Relaxed point defects in Sc2Ge2O7 (Fd-3m)

Each is one defect in a periodic cell, named by the atoms that it adds and removes. Nearby atoms may have rearranged, and its site needn't be the most stable one. Unless it was free, the lattice is the bulk crystal's, which may come from another functional.

One interstitial Li atom (Ge16LiO56Sc16, atomic moments summing to 0.8 μB), relaxed in r2SCAN:
89
Lattice="0 9.6072 0 -9.6072 0 0 0 0 9.6072" pbc="T T T"
Sc -7.209 2.421 0.01
Ge -2.416 2.428 0.036
O -1.16 3.61 0.797
O -5.993 8.425 0.756
O -8.413 1.209 1.206
O -5.611 1.194 1.189
O -1.605 1.199 1.202
O -8.369 4.009 1.177
O -6.395 6.009 1.192
O -0.704 6.01 1.195
O -8.377 8.016 1.206
O -3.59 8.847 1.153
O -3.555 3.163 1.316
O -3.603 5.916 1.288
O -1.18 8.405 1.596
O -5.97 3.605 1.666
Sc -2.13 4.889 2.318
Sc -4.771 7.383 2.259
Sc -7.219 0.001 2.4
Ge -4.805 2.319 2.421
Sc -0.005 2.361 2.435
Ge -7.22 4.804 2.4
Li -4.656 4.773 2.426
Ge -9.571 7.231 2.405
Ge -2.387 9.593 2.398
O -3.628 1.123 3.22
O -8.367 6.029 3.195
O -3.183 8.325 3.524
O -1.21 0.786 3.601
O -6.045 1.562 3.602
O -8.016 3.605 3.602
O -1.199 3.576 3.63
O -5.965 5.541 3.594
O -1.157 6.408 3.595
O -8.805 8.422 3.606
O -6.011 8.395 3.592
O -4.102 3.488 3.716
O -8.439 1.212 4.023
O -3.55 5.886 4.043
Ge -7.223 2.403 4.803
Sc -2.464 2.415 4.793
Sc -0.003 4.773 4.841
Sc -7.209 7.197 4.784
Ge -2.416 7.168 4.776
Sc -4.852 9.6 4.824
Ge -0.021 9.604 4.812
Ge -4.805 4.784 4.883
O -6.045 3.604 5.643
O -1.231 8.399 5.565
O -3.632 7.998 5.939
O -6.434 1.201 6.004
O -3.637 1.201 6.004
O -0.817 1.186 6.019
O -8.438 3.183 5.995
O -8.411 5.999 5.996
O -5.611 6.017 6.006
O -1.603 6.003 6.006
O -8.429 8.809 6.008
O -3.627 3.985 6.08
O -1.211 3.603 6.418
O -6.028 8.422 6.392
Ge -7.234 0.001 7.204
Sc -2.398 0.013 7.187
Sc -4.848 2.38 7.216
Ge -0.021 2.393 7.209
Sc -7.22 4.801 7.203
Ge -2.386 4.807 7.218
Ge -4.806 7.248 7.171
Sc -0.015 7.207 7.203
O -8.43 1.195 8.003
O -3.59 6.051 7.962
O -4.022 8.472 8.338
O -6.028 0.812 8.391
O -1.23 1.638 8.414
O -8.805 3.598 8.39
O -6.012 3.612 8.417
O -1.182 5.608 8.407
O -5.994 6.447 8.383
O -8.007 8.405 8.407
O -1.203 8.441 8.37
O -3.184 3.679 8.485
O -3.633 1.265 8.814
O -8.379 5.998 8.795
Sc -4.77 4.946 9.426
Ge -4.805 0.032 9.563
Sc -0.016 0.003 9.603
Ge -9.572 4.798 9.581
Ge -7.202 7.209 9.601
Sc -2.409 7.205 9.606

One interstitial Li atom (Ge32LiO112Sc32, charge +1), relaxed in r2SCAN:
177
Lattice="-9.6072 0 9.6072 0 9.6072 9.6072 -9.6072 9.6072 0" pbc="T T T"
Sc -0.004 0.008 0.007
Sc -4.795 4.799 0.007
O -1.605 1.202 1.2
O -3.601 3.198 1.2
O -6.401 6.013 1.2
O -8.397 8.008 1.199
Ge -4.798 2.408 2.405
Ge -7.182 4.827 2.402
Ge -9.583 7.228 2.402
Ge -12.003 9.612 2.405
O -3.598 1.205 3.196
O -8.404 6.006 3.201
O -4.005 3.609 3.603
O -1.192 3.611 3.608
O -5.995 5.609 3.609
O -8.801 8.415 3.609
O -5.998 8.413 3.604
O -10.801 10.405 3.603
O -3.592 6.009 4.016
O -8.401 10.819 4.015
Sc -4.794 0.01 4.798
Ge -7.179 2.403 4.827
Sc -9.587 4.82 4.825
Ge -4.79 4.811 4.807
Ge -12.007 7.232 4.829
Sc -7.191 7.219 4.815
Ge -2.394 7.208 4.813
Ge -9.599 9.62 4.807
Sc -12.001 12.016 4.805
Ge -7.202 12.016 4.812
O -5.992 3.611 5.608
O -10.799 8.418 5.608
O -6.4 1.2 6.014
O -8.402 3.202 6.006
O -3.589 4.019 6.001
O -11.208 6.008 6.006
O -8.401 6.009 6.008
O -5.593 6.01 6.008
O -1.593 6.019 6.016
O -13.21 8.011 6.014
O -3.597 8.003 6.012
O -8.4 8.817 6.007
O -13.203 10.813 5.999
O -10.39 10.822 6
O -6.406 10.813 6.012
O -8.391 12.817 6.016
O -5.997 8.412 6.413
O -10.797 13.22 6.419
Ge -9.584 2.403 7.226
Sc -4.803 2.398 7.202
Ge -12.007 4.826 7.225
Sc -7.19 4.817 7.219
Ge -2.394 4.814 7.203
Sc -9.593 7.219 7.219
Ge -4.8 7.208 7.208
Sc -12.011 9.607 7.202
Ge -7.201 9.609 7.208
Sc -2.411 9.59 7.217
Ge -9.595 12.016 7.203
Sc -4.819 11.999 7.217
O -8.398 1.2 8.006
O -13.21 6.011 8.006
O -3.598 6.011 8.003
O -8.398 10.812 8.002
O -8.802 3.609 8.415
O -5.998 3.604 8.411
O -10.801 5.608 8.415
O -5.999 6.414 8.41
O -13.62 8.402 8.408
O -10.807 8.412 8.411
O -7.996 8.411 8.41
O -4.005 8.411 8.412
O -1.199 8.409 8.409
O -15.614 10.397 8.407
O -5.999 10.405 8.411
O -10.799 11.207 8.392
O -12.809 13.217 8.392
O -8.811 13.205 8.424
O -6.001 13.212 8.409
O -10.812 15.206 8.424
O -8.402 6.009 8.816
O -13.216 10.801 8.783
O -3.598 10.812 8.815
O -8.412 15.605 8.835
Ge -12.008 12.008 9.544
Ge -12.003 2.406 9.609
Sc -7.207 2.398 9.604
Ge -9.601 4.809 9.618
Sc -12.012 7.203 9.605
Ge -7.202 7.208 9.608
Sc -2.412 7.216 9.589
Ge -14.413 9.604 9.604
Sc -9.614 9.614 9.613
Ge -4.794 9.616 9.615
Sc -7.193 11.998 9.589
Sc -14.402 14.402 9.614
Ge -9.62 14.397 9.621
O -10.804 3.605 10.402
O -15.613 8.404 10.396
O -5.999 8.411 10.404
O -10.821 13.192 10.41
O -8.406 4.017 10.818
O -13.205 6.001 10.811
O -10.393 6.004 10.818
O -6.407 6.012 10.811
O -8.399 8.003 10.81
O -13.218 8.79 10.807
O -3.599 8.816 10.812
O -18.016 10.812 10.811
O -15.228 10.8 10.806
O -11.265 10.797 10.794
O -8.393 10.809 10.81
O -5.594 10.812 10.812
O -13.222 12.75 10.79
O -8.405 13.622 10.834
O -13.207 15.624 10.811
O -10.395 15.611 10.835
O -10.8 8.397 11.207
O -15.62 13.218 11.207
O -6.003 13.215 11.218
O -10.803 18.014 11.218
Sc -12.002 4.807 12.013
Ge -7.204 4.814 12.014
Sc -14.411 7.205 12.004
Ge -9.597 7.206 12.014
Sc -4.822 7.22 11.995
Sc -16.812 9.606 12.004
Ge -12.007 9.554 12.009
Sc -7.192 9.59 11.997
Sc -19.21 12.015 12.013
Ge -14.465 12.01 12.008
Li -11.975 12.053 12.016
Sc -9.4 12.07 12.076
Sc -11.948 14.623 12.082
O -8.394 6.016 12.815
O -13.202 10.815 12.758
O -10.799 6.422 13.218
O -12.809 8.405 13.221
O -8.808 8.423 13.205
O -6 8.411 13.212
O -10.81 10.411 13.191
O -15.612 11.209 13.221
O -5.999 11.22 13.215
O -17.595 13.218 13.217
O -13.605 13.208 13.187
O -10.824 13.194 13.19
O -7.97 13.222 13.223
O -15.594 15.209 13.205
O -10.794 16.05 13.224
O -12.798 18.018 13.215
O -8.4 10.833 13.624
O -13.184 15.618 13.625
Sc -14.405 9.612 14.408
Ge -9.615 9.619 14.398
Sc -19.206 14.418 14.416
Ge -14.398 14.401 14.397
Sc -16.805 16.819 14.419
Sc -11.948 12.066 14.602
O -10.81 8.425 15.205
O -15.591 13.206 15.205
O -8.41 8.833 15.605
O -13.206 10.81 15.623
O -10.394 10.835 15.608
O -13.182 13.622 15.608
O -18.003 15.621 15.62
O -15.183 15.607 15.605
O -10.793 13.224 16.042
O -15.617 18.007 16.014
Sc -16.806 14.42 16.819
Sc -19.204 16.818 16.819
Ge -14.415 16.813 16.813
Ge -16.811 19.209 16.813
O -10.803 11.219 18.012
O -12.798 13.213 18.012
O -15.618 16.013 18.006
O -17.611 18.006 18.006
Ge -16.812 16.812 19.208
